Relaxed structures from a DFT study of Cu at the Σ7 (321)[-111] symmetric tilt grain boundary in fcc Ir

They can include metastable forms and reference structures, such as a clean host or a free molecule. Learned potentials proposed many of the starting structures, and made any amorphous part.

A periodic cell (CuIr143), relaxed in r2SCAN with the first 24 atoms held:
144
Lattice="8.8796 -4.1531 0 2.2199 8.3061 0 0 0 25.2326" pbc="T T T"
Ir 6.044 -2.515 0.535
Ir 3.824 1.638 0.535
Ir 1.605 5.791 0.535
Ir 3.997 -0.877 0.887
Ir 1.778 3.276 0.887
Ir 8.437 3.276 0.887
Ir 1.645 0.376 1.403
Ir 8.305 0.376 1.403
Ir 6.084 4.529 1.403
Ir 8.294 -2.226 1.959
Ir 6.074 1.927 1.959
Ir 3.854 6.08 1.959
Ir 4.964 -2.226 23.273
Ir 2.744 1.927 23.273
Ir 9.404 1.927 23.273
Ir 4.974 0.376 23.83
Ir 2.755 4.529 23.83
Ir 9.414 4.529 23.83
Ir 7.328 -0.877 24.346
Ir 5.107 3.276 24.346
Ir 2.888 7.429 24.346
Ir 0.495 1.638 24.697
Ir 7.154 1.638 24.697
Ir 4.934 5.791 24.697
Ir 6.107 -0.737 2.473
Ir 3.888 3.414 2.475
Ir 10.548 3.416 2.472
Ir 3.877 0.736 2.978
Ir 1.657 4.889 2.977
Ir 8.317 4.89 2.977
Ir 1.655 2.222 3.473
Ir 8.316 2.224 3.473
Ir 6.096 6.376 3.475
Ir 1.665 -0.441 4.004
Ir 8.327 -0.436 3.999
Ir 6.106 3.718 4.002
Ir 8.321 -3.107 4.508
Ir 6.1 1.045 4.508
Ir 3.883 5.198 4.506
Ir 6.109 -1.627 5.045
Ir 3.891 2.524 5.045
Ir 10.548 2.524 5.043
Ir 3.888 -0.143 5.559
Ir 1.669 4.001 5.554
Ir 8.327 4.004 5.553
Ir 1.656 1.338 6.035
Ir 8.315 1.339 6.034
Ir 6.096 5.494 6.043
Ir 8.334 -1.318 6.581
Ir 6.114 2.837 6.587
Ir 3.894 6.991 6.583
Ir 6.108 0.174 7.074
Ir 3.88 4.326 7.069
Ir 10.54 4.325 7.067
Ir 6.1 -2.504 7.578
Ir 3.879 1.649 7.578
Ir 1.66 5.804 7.573
Ir 3.89 -1.025 8.119
Ir 1.671 3.137 8.118
Ir 8.327 3.126 8.115
Ir 1.662 0.461 8.626
Ir 8.316 0.456 8.62
Ir 6.094 4.606 8.633
Ir 8.338 -2.204 9.148
Ir 3.897 6.104 9.135
Ir 6.112 1.953 9.157
Ir 6.118 -0.714 9.645
Ir 3.882 3.431 9.65
Ir 10.561 3.426 9.645
Ir 1.645 4.912 10.126
Ir 8.323 4.909 10.142
Ir 3.88 0.76 10.153
Ir 8.352 2.248 10.677
Ir 1.708 2.258 10.671
Ir 6.135 6.388 10.656
Ir 1.692 -0.354 11.213
Ir 8.344 -0.366 11.216
Ir 6.116 3.788 11.221
Ir 8.198 -3.29 11.74
Ir 5.977 0.871 11.749
Cu 3.775 5.076 11.665
Ir 6.169 -1.64 12.082
Ir 10.652 2.503 12.072
Ir 3.951 2.561 12.093
Ir 9.494 -1.646 13.144
Ir 7.287 2.503 13.148
Ir 5.066 6.633 13.111
Ir 2.66 0.85 13.482
Ir 9.354 0.876 13.51
Ir 7.111 5.019 13.507
Ir 5.012 -0.393 14.023
Ir 9.465 3.749 14.015
Ir 2.789 3.692 14.075
Ir 7.246 -1.946 14.565
Ir 5.032 2.211 14.564
Ir 2.808 6.338 14.551
Ir 0.561 0.718 15.074
Ir 7.21 0.72 15.078
Ir 4.989 4.878 15.068
Ir 2.779 -0.755 15.58
Ir 9.438 -0.756 15.594
Ir 7.225 3.404 15.589
Ir 5.002 -2.234 16.087
Ir 2.785 1.916 16.098
Ir 9.445 1.916 16.086
Ir 4.992 0.428 16.609
Ir 2.775 4.584 16.616
Ir 9.435 4.579 16.604
Ir 7.215 -1.055 17.116
Ir 5.001 3.105 17.118
Ir 2.779 7.252 17.116
Ir 0.552 1.623 17.656
Ir 7.21 1.624 17.653
Ir 4.989 5.78 17.655
Ir 2.772 0.148 18.154
Ir 9.432 0.147 18.165
Ir 7.212 4.301 18.163
Ir 5.003 -1.339 18.649
Ir 9.445 2.813 18.647
Ir 2.785 2.815 18.655
Ir 7.208 -2.836 19.192
Ir 4.989 1.318 19.195
Ir 2.767 5.474 19.199
Ir 0.56 -0.17 19.679
Ir 7.219 -0.169 19.679
Ir 5 3.985 19.68
Ir 9.44 -1.646 20.187
Ir 7.222 2.507 20.185
Ir 5.001 6.657 20.19
Ir 2.774 1.029 20.721
Ir 9.432 1.031 20.725
Ir 7.214 5.184 20.724
Ir 4.999 -0.45 21.233
Ir 2.779 3.702 21.232
Ir 9.438 3.703 21.232
Ir 7.206 -1.941 21.758
Ir 4.986 2.212 21.759
Ir 2.765 6.366 21.761
Ir 0.547 0.729 22.255
Ir 7.206 0.73 22.256
Ir 4.986 4.881 22.257
Ir 2.779 -0.745 22.757
Ir 9.438 -0.744 22.757
Ir 7.218 3.409 22.757

A periodic cell (CuIr143), relaxed in r2SCAN with the first 24 atoms held:
144
Lattice="8.8796 -4.1531 0 2.2199 8.3061 0 0 0 25.2326" pbc="T T T"
Ir 6.044 -2.515 0.535
Ir 3.824 1.638 0.535
Ir 1.605 5.791 0.535
Ir 3.997 -0.877 0.887
Ir 1.778 3.276 0.887
Ir 8.437 3.276 0.887
Ir 1.645 0.376 1.403
Ir 8.305 0.376 1.403
Ir 6.084 4.529 1.403
Ir 8.294 -2.226 1.959
Ir 6.074 1.927 1.959
Ir 3.854 6.08 1.959
Ir 4.964 -2.226 23.273
Ir 2.744 1.927 23.273
Ir 9.404 1.927 23.273
Ir 4.974 0.376 23.83
Ir 2.755 4.529 23.83
Ir 9.414 4.529 23.83
Ir 7.328 -0.877 24.346
Ir 5.107 3.276 24.346
Ir 2.888 7.429 24.346
Ir 0.495 1.638 24.697
Ir 7.154 1.638 24.697
Ir 4.934 5.791 24.697
Ir 6.108 -0.742 2.474
Ir 3.887 3.412 2.474
Ir 10.547 3.41 2.475
Ir 3.877 0.732 2.978
Ir 1.658 4.884 2.977
Ir 8.317 4.884 2.977
Ir 1.655 2.218 3.474
Ir 8.314 2.214 3.479
Ir 6.094 6.369 3.473
Ir 1.666 -0.444 4
Ir 8.327 -0.443 3.996
Ir 6.106 3.71 3.998
Ir 8.322 -3.116 4.503
Ir 6.099 1.035 4.506
Ir 3.88 5.189 4.508
Ir 6.108 -1.64 5.046
Ir 3.889 2.513 5.046
Ir 10.549 2.518 5.051
Ir 3.887 -0.162 5.55
Ir 8.326 3.989 5.549
Ir 1.668 3.992 5.554
Ir 1.655 1.328 6.037
Ir 8.316 1.324 6.035
Ir 6.094 5.476 6.035
Ir 8.332 -1.332 6.583
Ir 6.114 2.819 6.585
Ir 3.9 6.974 6.587
Ir 6.105 0.158 7.068
Ir 3.884 4.308 7.072
Ir 10.541 4.307 7.065
Ir 6.102 -2.519 7.569
Ir 3.877 1.634 7.575
Ir 1.664 5.786 7.577
Ir 3.877 -1.051 8.115
Ir 1.659 3.116 8.125
Ir 8.329 3.106 8.117
Ir 1.666 0.443 8.621
Ir 8.313 0.438 8.619
Ir 6.108 4.592 8.621
Ir 8.33 -2.228 9.125
Ir 6.121 1.924 9.149
Ir 3.893 6.08 9.155
Ir 6.098 -0.748 9.618
Ir 3.892 3.417 9.648
Ir 10.552 3.413 9.639
Ir 3.882 0.741 10.143
Ir 1.658 4.896 10.144
Ir 8.333 4.896 10.147
Ir 1.687 2.228 10.669
Ir 8.347 2.213 10.682
Ir 6.147 6.379 10.675
Ir 1.692 -0.375 11.209
Cu 8.386 -0.377 11.179
Ir 6.131 3.773 11.215
Ir 8.243 -3.242 11.707
Ir 6.019 0.884 11.706
Ir 3.762 5.017 11.746
Ir 6.226 -1.622 12.064
Ir 3.968 2.509 12.086
Ir 10.613 2.537 12.068
Ir 9.481 -1.594 13.131
Ir 5.057 6.672 13.147
Ir 7.29 2.518 13.151
Ir 2.665 0.888 13.501
Ir 7.125 5.056 13.5
Ir 9.383 0.961 13.59
Ir 5.027 -0.376 14.002
Ir 2.798 3.768 14.018
Ir 9.462 3.778 14.019
Ir 7.246 -1.915 14.568
Ir 5.034 2.228 14.573
Ir 2.806 6.381 14.562
Ir 7.22 0.746 15.083
Ir 0.553 0.755 15.083
Ir 4.998 4.9 15.088
Ir 2.784 -0.728 15.585
Ir 9.444 -0.735 15.595
Ir 7.219 3.432 15.587
Ir 5.005 -2.212 16.087
Ir 2.785 1.936 16.087
Ir 9.443 1.937 16.11
Ir 4.998 0.448 16.613
Ir 2.779 4.597 16.614
Ir 9.434 4.607 16.611
Ir 7.219 -1.034 17.119
Ir 5 3.117 17.119
Ir 2.781 7.278 17.111
Ir 0.552 1.639 17.661
Ir 7.211 1.641 17.659
Ir 4.991 5.795 17.657
Ir 2.774 0.161 18.164
Ir 9.434 0.163 18.171
Ir 7.213 4.318 18.164
Ir 5.006 -1.326 18.65
Ir 9.446 2.828 18.646
Ir 2.787 2.827 18.651
Ir 7.208 -2.824 19.197
Ir 4.989 1.329 19.194
Ir 2.771 5.485 19.195
Ir 0.56 -0.159 19.681
Ir 7.22 -0.158 19.683
Ir 5 3.997 19.681
Ir 9.441 -1.637 20.189
Ir 7.223 2.519 20.187
Ir 5.002 6.67 20.189
Ir 2.774 1.039 20.726
Ir 9.435 1.04 20.725
Ir 7.214 5.192 20.726
Ir 4.998 -0.442 21.234
Ir 2.779 3.71 21.234
Ir 9.439 3.712 21.238
Ir 7.206 -1.934 21.76
Ir 4.987 2.218 21.758
Ir 2.767 6.372 21.76
Ir 0.549 0.733 22.256
Ir 7.207 0.735 22.256
Ir 4.987 4.887 22.256
Ir 2.779 -0.741 22.76
Ir 9.439 -0.741 22.759
Ir 7.219 3.413 22.759

A periodic cell (CuIr143), relaxed in r2SCAN with the first 24 atoms held:
144
Lattice="8.8796 -4.1531 0 2.2199 8.3061 0 0 0 25.2326" pbc="T T T"
Ir 6.044 -2.515 0.535
Ir 3.824 1.638 0.535
Ir 1.605 5.791 0.535
Ir 3.997 -0.877 0.887
Ir 1.778 3.276 0.887
Ir 8.437 3.276 0.887
Ir 1.645 0.376 1.403
Ir 8.305 0.376 1.403
Ir 6.084 4.529 1.403
Ir 8.294 -2.226 1.959
Ir 6.074 1.927 1.959
Ir 3.854 6.08 1.959
Ir 4.964 -2.226 23.273
Ir 2.744 1.927 23.273
Ir 9.404 1.927 23.273
Ir 4.974 0.376 23.83
Ir 2.755 4.529 23.83
Ir 9.414 4.529 23.83
Ir 7.328 -0.877 24.346
Ir 5.107 3.276 24.346
Ir 2.888 7.429 24.346
Ir 0.495 1.638 24.697
Ir 7.154 1.638 24.697
Ir 4.934 5.791 24.697
Ir 6.106 -0.742 2.474
Ir 3.888 3.411 2.474
Ir 10.547 3.415 2.47
Ir 3.877 0.731 2.977
Ir 1.655 4.893 2.98
Ir 8.319 4.887 2.979
Ir 1.655 2.219 3.475
Ir 8.314 2.219 3.469
Ir 6.094 6.37 3.473
Ir 1.667 -0.44 4.001
Ir 8.331 -0.441 3.997
Ir 6.108 3.708 3.998
Ir 8.321 -3.116 4.508
Ir 6.103 1.035 4.51
Ir 3.89 5.189 4.508
Ir 6.111 -1.641 5.048
Ir 3.89 2.513 5.047
Ir 10.551 2.514 5.045
Ir 3.891 -0.163 5.553
Ir 1.668 3.99 5.552
Ir 8.331 3.996 5.55
Ir 1.646 1.331 6.048
Ir 8.318 1.328 6.039
Ir 6.09 5.475 6.041
Ir 8.331 -1.334 6.585
Ir 6.119 2.824 6.584
Ir 3.894 6.98 6.582
Ir 6.113 0.152 7.072
Ir 3.876 4.311 7.07
Ir 10.544 4.313 7.063
Ir 6.097 -2.523 7.582
Ir 3.882 1.635 7.577
Ir 1.659 5.791 7.572
Ir 3.888 -1.035 8.113
Ir 1.662 3.115 8.108
Ir 8.337 3.125 8.115
Ir 1.662 0.446 8.619
Ir 8.322 0.446 8.62
Ir 6.104 4.598 8.621
Ir 6.117 1.939 9.15
Ir 3.897 6.09 9.141
Cu 8.333 -2.217 9.152
Ir 6.121 -0.722 9.643
Ir 3.89 3.42 9.637
Ir 10.558 3.417 9.638
Ir 3.883 0.743 10.142
Ir 1.656 4.889 10.137
Ir 8.331 4.896 10.152
Ir 1.692 2.236 10.658
Ir 8.359 2.229 10.66
Ir 6.139 6.384 10.654
Ir 1.675 -0.366 11.201
Ir 8.357 -0.378 11.217
Ir 6.13 3.784 11.21
Ir 8.207 -3.282 11.728
Ir 5.985 0.87 11.742
Ir 3.768 5.025 11.731
Ir 6.179 -1.64 12.072
Ir 3.95 2.515 12.074
Ir 10.605 2.508 12.079
Ir 9.501 -1.643 13.141
Ir 7.28 2.515 13.146
Ir 5.055 6.67 13.14
Ir 2.666 0.877 13.499
Ir 9.316 0.869 13.493
Ir 7.109 5.036 13.502
Ir 5.019 -0.384 14.012
Ir 2.798 3.772 14.014
Ir 9.462 3.778 14.013
Ir 7.247 -1.929 14.57
Ir 5.025 2.225 14.562
Ir 2.809 6.377 14.569
Ir 0.554 0.74 15.085
Ir 7.212 0.741 15.085
Ir 4.994 4.894 15.082
Ir 2.785 -0.737 15.587
Ir 9.445 -0.736 15.586
Ir 7.225 3.419 15.586
Ir 5.005 -2.22 16.086
Ir 2.786 1.933 16.085
Ir 9.446 1.935 16.078
Ir 4.993 0.442 16.608
Ir 2.774 4.596 16.609
Ir 9.433 4.596 16.612
Ir 7.218 -1.038 17.118
Ir 5 3.114 17.115
Ir 2.779 7.266 17.117
Ir 0.551 1.637 17.656
Ir 7.211 1.637 17.655
Ir 4.992 5.789 17.656
Ir 2.772 0.158 18.162
Ir 9.432 0.159 18.162
Ir 7.212 4.311 18.163
Ir 5.005 -1.329 18.648
Ir 2.785 2.824 18.647
Ir 9.445 2.824 18.647
Ir 7.208 -2.826 19.195
Ir 4.987 1.327 19.194
Ir 2.767 5.48 19.194
Ir 0.559 -0.16 19.679
Ir 7.22 -0.16 19.679
Ir 5 3.993 19.679
Ir 9.441 -1.639 20.186
Ir 7.221 2.515 20.186
Ir 5.001 6.667 20.186
Ir 2.774 1.037 20.724
Ir 9.433 1.037 20.724
Ir 7.214 5.19 20.725
Ir 4.998 -0.444 21.232
Ir 2.778 3.708 21.232
Ir 9.438 3.708 21.233
Ir 7.206 -1.936 21.758
Ir 4.986 2.217 21.758
Ir 2.766 6.37 21.758
Ir 0.548 0.733 22.255
Ir 7.207 0.733 22.255
Ir 4.987 4.886 22.255
Ir 2.779 -0.742 22.758
Ir 9.438 -0.742 22.758
Ir 7.218 3.411 22.759

A periodic cell (CuIr143), relaxed in r2SCAN with the first 24 atoms held:
144
Lattice="8.8796 -4.1531 0 2.2199 8.3061 0 0 0 25.2326" pbc="T T T"
Ir 6.044 -2.515 0.535
Ir 3.824 1.638 0.535
Ir 1.605 5.791 0.535
Ir 3.997 -0.877 0.887
Ir 1.778 3.276 0.887
Ir 8.437 3.276 0.887
Ir 1.645 0.376 1.403
Ir 8.305 0.376 1.403
Ir 6.084 4.529 1.403
Ir 8.294 -2.226 1.959
Ir 6.074 1.927 1.959
Ir 3.854 6.08 1.959
Ir 4.964 -2.226 23.273
Ir 2.744 1.927 23.273
Ir 9.404 1.927 23.273
Ir 4.974 0.376 23.83
Ir 2.755 4.529 23.83
Ir 9.414 4.529 23.83
Ir 7.328 -0.877 24.346
Ir 5.107 3.276 24.346
Ir 2.888 7.429 24.346
Ir 0.495 1.638 24.697
Ir 7.154 1.638 24.697
Ir 4.934 5.791 24.697
Ir 6.106 -0.739 2.472
Ir 3.887 3.414 2.474
Ir 10.547 3.411 2.482
Ir 3.874 0.733 2.977
Ir 1.655 4.886 2.975
Ir 8.312 4.889 2.977
Ir 1.653 2.22 3.472
Ir 8.31 2.219 3.47
Ir 6.093 6.373 3.476
Ir 1.668 -0.432 4.006
Ir 8.326 -0.439 4.002
Ir 6.104 3.712 4
Ir 8.319 -3.109 4.505
Ir 6.097 1.04 4.506
Ir 3.88 5.195 4.509
Ir 6.107 -1.636 5.044
Ir 3.886 2.52 5.048
Ir 10.549 2.521 5.034
Ir 3.893 -0.155 5.558
Ir 1.663 3.998 5.554
Ir 8.325 3.993 5.553
Ir 1.651 1.336 6.048
Ir 8.312 1.332 6.037
Ir 6.091 5.482 6.039
Ir 8.332 -1.322 6.58
Ir 6.11 2.824 6.586
Ir 3.891 6.981 6.587
Ir 6.096 0.155 7.075
Ir 3.869 4.32 7.076
Ir 10.538 4.313 7.069
Ir 6.097 -2.514 7.575
Ir 3.872 1.642 7.579
Ir 1.652 5.799 7.568
Ir 3.877 -1.039 8.118
Ir 1.667 3.133 8.119
Ir 8.328 3.111 8.117
Ir 1.655 0.446 8.621
Ir 8.312 0.448 8.619
Ir 6.098 4.596 8.625
Ir 3.883 6.085 9.14
Ir 8.339 -2.205 9.15
Ir 6.105 1.939 9.151
Ir 6.114 -0.726 9.646
Ir 3.897 3.422 9.646
Ir 10.543 3.416 9.632
Ir 3.872 0.745 10.146
Cu 1.647 4.866 10.134
Ir 8.322 4.897 10.141
Ir 1.685 2.223 10.665
Ir 8.345 2.229 10.665
Ir 6.133 6.374 10.664
Ir 1.675 -0.38 11.207
Ir 8.351 -0.379 11.204
Ir 6.13 3.771 11.209
Ir 8.202 -3.296 11.736
Ir 5.979 0.877 11.733
Ir 3.729 5.057 11.725
Ir 6.182 -1.636 12.079
Ir 3.941 2.532 12.079
Ir 10.586 2.487 12.052
Ir 9.502 -1.646 13.14
Ir 7.282 2.512 13.149
Ir 5.064 6.654 13.138
Ir 2.668 0.864 13.492
Ir 9.323 0.868 13.49
Ir 7.116 5.036 13.503
Ir 5.021 -0.384 14.019
Ir 2.793 3.77 14.02
Ir 9.466 3.758 14.013
Ir 7.252 -1.935 14.567
Ir 5.03 2.222 14.566
Ir 2.816 6.371 14.566
Ir 0.558 0.734 15.079
Ir 7.215 0.736 15.085
Ir 4.997 4.888 15.085
Ir 2.788 -0.739 15.583
Ir 9.447 -0.737 15.585
Ir 7.231 3.416 15.587
Ir 5.009 -2.223 16.086
Ir 2.788 1.929 16.083
Ir 9.45 1.928 16.084
Ir 4.995 0.44 16.61
Ir 2.777 4.589 16.611
Ir 9.438 4.592 16.608
Ir 7.221 -1.043 17.117
Ir 5.003 3.111 17.114
Ir 2.781 7.263 17.116
Ir 0.553 1.634 17.654
Ir 7.213 1.633 17.656
Ir 4.993 5.787 17.657
Ir 2.774 0.155 18.161
Ir 9.435 0.154 18.163
Ir 7.214 4.308 18.163
Ir 5.006 -1.332 18.647
Ir 2.787 2.821 18.646
Ir 9.447 2.821 18.647
Ir 7.209 -2.829 19.195
Ir 4.989 1.325 19.195
Ir 2.769 5.478 19.195
Ir 0.562 -0.162 19.679
Ir 7.221 -0.163 19.679
Ir 5.001 3.99 19.679
Ir 9.443 -1.641 20.186
Ir 7.223 2.512 20.187
Ir 5.003 6.666 20.186
Ir 2.775 1.035 20.724
Ir 9.434 1.035 20.724
Ir 7.215 5.189 20.724
Ir 4.999 -0.446 21.232
Ir 2.78 3.707 21.232
Ir 9.439 3.707 21.232
Ir 7.207 -1.937 21.758
Ir 4.987 2.216 21.758
Ir 2.767 6.369 21.759
Ir 0.548 0.732 22.255
Ir 7.207 0.732 22.255
Ir 4.988 4.885 22.255
Ir 2.779 -0.742 22.759
Ir 9.439 -0.742 22.758
Ir 7.218 3.411 22.758

A periodic cell (CuIr143), relaxed in r2SCAN with the first 24 atoms held:
144
Lattice="8.8796 -4.1531 0 2.2199 8.3061 0 0 0 25.2326" pbc="T T T"
Ir 6.044 -2.515 0.535
Ir 3.824 1.638 0.535
Ir 1.605 5.791 0.535
Ir 3.997 -0.877 0.887
Ir 1.778 3.276 0.887
Ir 8.437 3.276 0.887
Ir 1.645 0.376 1.403
Ir 8.305 0.376 1.403
Ir 6.084 4.529 1.403
Ir 8.294 -2.226 1.959
Ir 6.074 1.927 1.959
Ir 3.854 6.08 1.959
Ir 4.964 -2.226 23.273
Ir 2.744 1.927 23.273
Ir 9.404 1.927 23.273
Ir 4.974 0.376 23.83
Ir 2.755 4.529 23.83
Ir 9.414 4.529 23.83
Ir 7.328 -0.877 24.346
Ir 5.107 3.276 24.346
Ir 2.888 7.429 24.346
Ir 0.495 1.638 24.697
Ir 7.154 1.638 24.697
Ir 4.934 5.791 24.697
Ir 6.106 -0.744 2.477
Ir 3.886 3.41 2.477
Ir 10.546 3.411 2.477
Ir 3.874 0.731 2.979
Ir 1.656 4.885 2.978
Ir 8.318 4.885 2.98
Ir 1.652 2.215 3.479
Ir 8.312 2.215 3.476
Ir 6.093 6.37 3.478
Ir 1.666 -0.444 4.002
Ir 8.324 -0.445 4
Ir 6.105 3.709 4.002
Ir 8.318 -3.122 4.523
Ir 6.098 1.035 4.508
Ir 3.878 5.189 4.511
Ir 10.546 2.512 5.048
Ir 6.106 -1.64 5.05
Ir 3.885 2.512 5.05
Ir 3.882 -0.161 5.559
Ir 1.664 3.99 5.552
Ir 8.322 3.988 5.555
Ir 8.311 1.325 6.042
Ir 6.089 5.478 6.042
Ir 1.652 1.334 6.052
Ir 8.327 -1.33 6.584
Ir 6.109 2.822 6.585
Ir 3.887 6.976 6.589
Ir 6.095 0.156 7.07
Ir 3.875 4.311 7.074
Ir 10.534 4.305 7.082
Ir 6.091 -2.524 7.581
Ir 3.883 1.637 7.588
Ir 1.651 5.785 7.582
Ir 3.88 -1.045 8.118
Ir 1.663 3.119 8.126
Ir 8.319 3.105 8.128
Ir 1.656 0.436 8.631
Ir 8.316 0.445 8.626
Ir 6.097 4.591 8.624
Ir 8.324 -2.226 9.142
Ir 6.101 1.923 9.152
Ir 3.871 6.087 9.165
Ir 6.106 -0.741 9.644
Ir 10.537 3.418 9.649
Ir 3.88 3.426 9.653
Ir 1.656 4.902 10.149
Ir 3.868 0.737 10.155
Ir 8.331 4.877 10.155
Ir 1.676 2.216 10.673
Ir 8.335 2.203 10.69
Ir 6.124 6.37 10.666
Ir 1.691 -0.387 11.212
Ir 8.338 -0.402 11.21
Ir 6.119 3.777 11.221
Ir 8.233 -3.243 11.705
Ir 5.982 0.869 11.741
Ir 3.773 5.04 11.743
Ir 6.156 -1.645 12.082
Ir 3.939 2.515 12.085
Cu 10.657 2.533 12.086
Ir 7.286 2.524 13.149
Ir 9.511 -1.622 13.155
Ir 5.06 6.67 13.151
Ir 2.66 0.869 13.498
Ir 9.347 0.933 13.467
Ir 7.107 5.031 13.509
Ir 5.019 -0.375 14.023
Ir 2.8 3.783 14.019
Ir 9.477 3.768 13.999
Ir 7.254 -1.924 14.557
Ir 5.029 2.23 14.568
Ir 2.807 6.376 14.564
Ir 0.55 0.741 15.07
Ir 7.228 0.743 15.067
Ir 4.998 4.897 15.089
Ir 2.787 -0.729 15.59
Ir 9.447 -0.72 15.574
Ir 7.225 3.422 15.59
Ir 5.008 -2.217 16.084
Ir 2.789 1.94 16.083
Ir 9.455 1.94 16.065
Ir 5.004 0.449 16.606
Ir 2.777 4.599 16.613
Ir 9.435 4.597 16.596
Ir 7.223 -1.034 17.11
Ir 5.004 3.116 17.119
Ir 2.783 7.271 17.112
Ir 0.555 1.645 17.643
Ir 7.216 1.638 17.653
Ir 4.993 5.793 17.655
Ir 2.775 0.162 18.161
Ir 9.433 0.164 18.161
Ir 7.215 4.313 18.162
Ir 5.009 -1.326 18.645
Ir 2.787 2.828 18.643
Ir 9.447 2.825 18.64
Ir 7.21 -2.826 19.184
Ir 4.99 1.329 19.193
Ir 2.769 5.484 19.193
Ir 0.561 -0.157 19.674
Ir 7.222 -0.16 19.677
Ir 5.002 3.994 19.68
Ir 9.443 -1.637 20.181
Ir 7.224 2.515 20.184
Ir 5.004 6.67 20.186
Ir 2.776 1.039 20.723
Ir 9.435 1.039 20.723
Ir 7.217 5.191 20.722
Ir 4.999 -0.444 21.232
Ir 2.78 3.709 21.23
Ir 9.441 3.71 21.229
Ir 7.207 -1.936 21.756
Ir 4.988 2.217 21.758
Ir 2.768 6.372 21.757
Ir 0.548 0.734 22.253
Ir 7.208 0.734 22.254
Ir 4.988 4.887 22.254
Ir 2.779 -0.742 22.758
Ir 9.439 -0.742 22.756
Ir 7.219 3.412 22.756

A periodic cell (CuIr143), relaxed in r2SCAN with the first 24 atoms held:
144
Lattice="8.8796 -4.1531 0 2.2199 8.3061 0 0 0 25.2326" pbc="T T T"
Ir 6.044 -2.515 0.535
Ir 3.824 1.638 0.535
Ir 1.605 5.791 0.535
Ir 3.997 -0.877 0.887
Ir 1.778 3.276 0.887
Ir 8.437 3.276 0.887
Ir 1.645 0.376 1.403
Ir 8.305 0.376 1.403
Ir 6.084 4.529 1.403
Ir 8.294 -2.226 1.959
Ir 6.074 1.927 1.959
Ir 3.854 6.08 1.959
Ir 4.964 -2.226 23.273
Ir 2.744 1.927 23.273
Ir 9.404 1.927 23.273
Ir 4.974 0.376 23.83
Ir 2.755 4.529 23.83
Ir 9.414 4.529 23.83
Ir 7.328 -0.877 24.346
Ir 5.107 3.276 24.346
Ir 2.888 7.429 24.346
Ir 0.495 1.638 24.697
Ir 7.154 1.638 24.697
Ir 4.934 5.791 24.697
Ir 6.11 -0.741 2.474
Ir 3.89 3.413 2.473
Ir 10.548 3.412 2.472
Ir 3.877 0.735 2.978
Ir 1.659 4.882 2.983
Ir 8.319 4.885 2.977
Ir 1.656 2.218 3.471
Ir 8.316 2.217 3.474
Ir 6.097 6.371 3.473
Ir 1.67 -0.441 3.997
Ir 8.328 -0.444 3.999
Ir 6.109 3.711 4
Ir 8.327 -3.116 4.509
Ir 6.103 1.036 4.508
Ir 3.884 5.197 4.511
Ir 6.113 -1.639 5.045
Ir 3.894 2.517 5.047
Ir 10.553 2.518 5.042
Ir 1.673 3.996 5.548
Ir 8.332 3.99 5.549
Ir 3.89 -0.159 5.551
Ir 1.659 1.33 6.04
Ir 8.318 1.325 6.038
Ir 6.109 5.481 6.037
Ir 8.341 -1.33 6.586
Ir 6.118 2.823 6.585
Ir 3.897 6.974 6.578
Ir 6.108 0.157 7.069
Ir 3.884 4.311 7.068
Ir 10.547 4.316 7.07
Ir 6.101 -2.523 7.582
Ir 3.875 1.638 7.586
Ir 1.666 5.79 7.575
Ir 3.892 -1.037 8.113
Ir 1.681 3.11 8.109
Ir 8.338 3.115 8.113
Ir 1.674 0.446 8.617
Ir 8.34 0.431 8.627
Ir 6.106 4.598 8.62
Ir 8.333 -2.224 9.144
Ir 6.123 1.933 9.149
Ir 3.899 6.09 9.143
Ir 6.118 -0.731 9.642
Ir 3.916 3.423 9.635
Ir 10.571 3.427 9.65
Ir 3.89 0.747 10.133
Ir 1.665 4.903 10.126
Ir 8.323 4.893 10.151
Cu 1.647 2.246 10.698
Ir 8.359 2.223 10.663
Ir 6.134 6.385 10.658
Ir 1.676 -0.372 11.192
Ir 8.353 -0.374 11.219
Ir 6.131 3.774 11.217
Ir 5.991 0.879 11.73
Ir 3.765 5.016 11.72
Ir 8.191 -3.299 11.758
Ir 6.166 -1.64 12.081
Ir 3.928 2.507 12.065
Ir 10.608 2.505 12.092
Ir 9.479 -1.652 13.147
Ir 7.275 2.513 13.15
Ir 5.049 6.674 13.139
Ir 2.649 0.881 13.487
Ir 9.311 0.861 13.494
Ir 7.095 5.028 13.497
Ir 5.006 -0.375 14.016
Ir 2.789 3.768 14.013
Ir 9.45 3.774 14.025
Ir 7.234 -1.932 14.578
Ir 5.022 2.226 14.571
Ir 2.805 6.375 14.573
Ir 0.549 0.735 15.089
Ir 7.208 0.739 15.087
Ir 4.984 4.893 15.081
Ir 2.778 -0.735 15.587
Ir 9.441 -0.736 15.585
Ir 7.22 3.421 15.588
Ir 5.001 -2.217 16.082
Ir 2.781 1.934 16.085
Ir 9.441 1.933 16.086
Ir 4.989 0.445 16.609
Ir 2.768 4.595 16.611
Ir 9.428 4.594 16.618
Ir 7.213 -1.039 17.121
Ir 4.995 3.115 17.117
Ir 2.774 7.264 17.123
Ir 0.547 1.635 17.657
Ir 7.207 1.637 17.657
Ir 4.987 5.789 17.655
Ir 2.768 0.158 18.163
Ir 9.428 0.155 18.161
Ir 7.207 4.312 18.165
Ir 5 -1.328 18.648
Ir 2.781 2.824 18.649
Ir 9.441 2.823 18.651
Ir 7.203 -2.827 19.197
Ir 4.984 1.327 19.195
Ir 2.763 5.479 19.197
Ir 0.557 -0.161 19.682
Ir 7.217 -0.16 19.681
Ir 4.997 3.993 19.678
Ir 9.439 -1.639 20.188
Ir 7.218 2.515 20.188
Ir 4.999 6.668 20.186
Ir 2.772 1.037 20.725
Ir 9.43 1.036 20.726
Ir 7.211 5.19 20.726
Ir 4.996 -0.445 21.232
Ir 2.777 3.708 21.233
Ir 9.436 3.708 21.233
Ir 7.205 -1.936 21.759
Ir 4.985 2.217 21.758
Ir 2.765 6.37 21.759
Ir 0.546 0.732 22.256
Ir 7.205 0.732 22.256
Ir 4.985 4.886 22.256
Ir 2.778 -0.742 22.758
Ir 9.438 -0.742 22.759
Ir 7.217 3.412 22.759
